Relaxed crystal structures

Cs2Sn4Se9 (P1), relaxed in r2SCAN+rVV10:
{"group": "P1", "cell": {"a": 6.831, "b": 9.004, "c": 8.918, "alpha": 106.79, "beta": 106.3, "gamma": 98.31}, "sites": [["Cs", "1a", 0, 0, 0], ["Cs", "1a", 0.7789, 0.3728, 0.2887], ["Sn", "1a", 0.5521, 0.2681, 0.6731], ["Sn", "1a", 0.3985, 0.607, 0.9806], ["Sn", "1a", 0.3206, 0.8161, 0.6182], ["Sn", "1a", 0.7703, 0.9187, 0.439], ["Se", "1a", 0.4332, 0.0953, 0.8355], ["Se", "1a", 0.9042, 0.1996, 0.6527], ["Se", "1a", 0.3185, 0.2761, 0.4172], ["Se", "1a", 0.2433, 0.4442, 0.1112], ["Se", "1a", 0.7249, 0.5351, 0.9206], ["Se", "1a", 0.124, 0.6392, 0.731], ["Se", "1a", 0.6358, 0.7215, 0.5661], ["Se", "1a", 0.0494, 0.7935, 0.3439], ["Se", "1a", 0.5334, 0.9127, 0.1593]]}

Cs2Sn4Se9 (C2), relaxed in r2SCAN+rVV10:
{"group": "C2", "cell": {"a": 12.557, "b": 5.619, "c": 14.447, "beta": 105.15}, "sites": [["Cs", "4c", 0.1151, 0.5, 0.4324], ["Sn", "4c", 0.0855, 0.2137, 0.1349], ["Sn", "4c", 0.3181, 0.6914, 0.2381], ["Se", "2a", 0, -0.074, 0], ["Se", "4c", 0.2258, 0.4704, 0.083], ["Se", "4c", 0.9443, 0.4859, 0.1796], ["Se", "4c", 0.175, -0.0289, 0.2834], ["Se", "4c", 0.4013, 0.5142, 0.3963]]}

Cs2Sn3Se7 (P1), relaxed in r2SCAN+rVV10:
{"group": "P1", "cell": {"a": 6.748, "b": 7.015, "c": 8.965, "alpha": 76.19, "beta": 96.13, "gamma": 99.59}, "sites": [["Cs", "1a", 0, 0, 0], ["Cs", "1a", 0.1805, 0.4357, 0.2631], ["Sn", "1a", 0.8903, 0.7734, 0.5293], ["Sn", "1a", 0.4663, 0.0145, 0.6526], ["Sn", "1a", 0.5741, 0.4522, 0.8804], ["Se", "1a", 0.5735, 0.2081, 0.1236], ["Se", "1a", 0.7238, 0.6249, 0.3218], ["Se", "1a", 0.2509, 0.8869, 0.4368], ["Se", "1a", 0.8246, 0.108, 0.5735], ["Se", "1a", 0.3256, 0.3215, 0.6741], ["Se", "1a", 0.9373, 0.5522, 0.8039], ["Se", "1a", 0.4651, 0.7759, 0.9172]]}

Cs2Sn4Se9 (C2), relaxed in r2SCAN:
{"group": "C2", "cell": {"a": 12.599, "b": 5.786, "c": 14.795, "beta": 105.85}, "sites": [["Cs", "4c", 0.1106, 0.5, 0.4282], ["Sn", "4c", 0.083, 0.2028, 0.1351], ["Sn", "4c", 0.3145, 0.6832, 0.2386], ["Se", "2a", 0, -0.0726, 0], ["Se", "4c", 0.2225, 0.4601, 0.088], ["Se", "4c", 0.9405, 0.4629, 0.1787], ["Se", "4c", 0.1726, -0.0378, 0.2798], ["Se", "4c", 0.3974, 0.5205, 0.396]]}

Cs2SrSn4Se10 (P1), relaxed in r2SCAN+rVV10:
{"group": "P1", "cell": {"a": 8.974, "b": 8.921, "c": 8.621, "alpha": 103.7, "beta": 106.83, "gamma": 107.88}, "sites": [["Sr", "1a", 0.721, 0.14, 0.014], ["Cs", "1a", 0.0953, 0.7784, 0.1907], ["Cs", "1a", 0.2061, 0.1812, 0.7019], ["Sn", "1a", 0.2716, 0.3457, 0.2529], ["Sn", "1a", 0.6568, 0.8018, 0.3894], ["Sn", "1a", 0.3892, 0.7067, 0.7011], ["Sn", "1a", 0.7255, 0.475, 0.6444], ["Se", "1a", 1.0432, 1.0951, 1.0111], ["Se", "1a", 0.8376, 1.0092, 0.3069], ["Se", "1a", 0.3438, 0.9005, 0.9205], ["Se", "1a", 0.9046, 0.3725, 0.8304], ["Se", "1a", 0.3871, 0.5727, 0.1348], ["Se", "1a", 0.133, 0.4552, 0.4532], ["Se", "1a", 0.4923, 0.2308, 0.368], ["Se", "1a", 0.533, 0.9331, 0.5947], ["Se", "1a", 0.5978, 0.5925, 0.8487], ["Se", "1a", 0.8772, 0.7016, 0.541]]}

Cs2Sn3Se7 (C2), relaxed in r2SCAN+rVV10:
{"group": "C2", "cell": {"a": 17.15, "b": 5.679, "c": 8.736, "beta": 107.28}, "sites": [["Cs", "4c", 0.2119, 0.75, 0.7753], ["Sn", "2a", 0, -0.0081, 0], ["Sn", "4c", 0.0584, 0.4752, 0.3417], ["Se", "4c", 0.9324, 0.2348, 0.1703], ["Se", "4c", 0.119, 0.7446, 0.1629], ["Se", "2b", 0, 0.7731, 0.5], ["Se", "4c", 0.1742, 0.2507, 0.5008]]}

Cs2Sn2Se5 (C2), relaxed in r2SCAN+rVV10:
{"group": "C2", "cell": {"a": 12.779, "b": 5.463, "c": 8.943, "beta": 96.42}, "sites": [["Cs", "4c", 0.1269, 0.02, 0.3919], ["Sn", "4c", 0.8613, 0.7187, 0.0898], ["Se", "2a", 0, 0.0113, 0], ["Se", "4c", 0.7093, 0.9978, 0.1533], ["Se", "4c", 0.918, 0.5314, 0.3355]]}

CsSn2Se5 (C2), relaxed in r2SCAN+rVV10:
{"group": "C2", "cell": {"a": 12.32, "b": 5.662, "c": 16.12, "beta": 110.7}, "sites": [["Cs", "4c", 0.1066, 0.5, 0.4369], ["Sn", "4c", 0.0415, 0.208, 0.1616], ["Sn", "4c", 0.2858, 0.6904, 0.2576], ["Se", "4c", 0.9301, 0.931, 0.0342], ["Se", "4c", 0.1829, 0.4554, 0.1145], ["Se", "4c", 0.9037, 0.4834, 0.2007], ["Se", "4c", 0.1495, 0.9717, 0.3012], ["Se", "4c", 0.3899, 0.513, 0.4035]]}
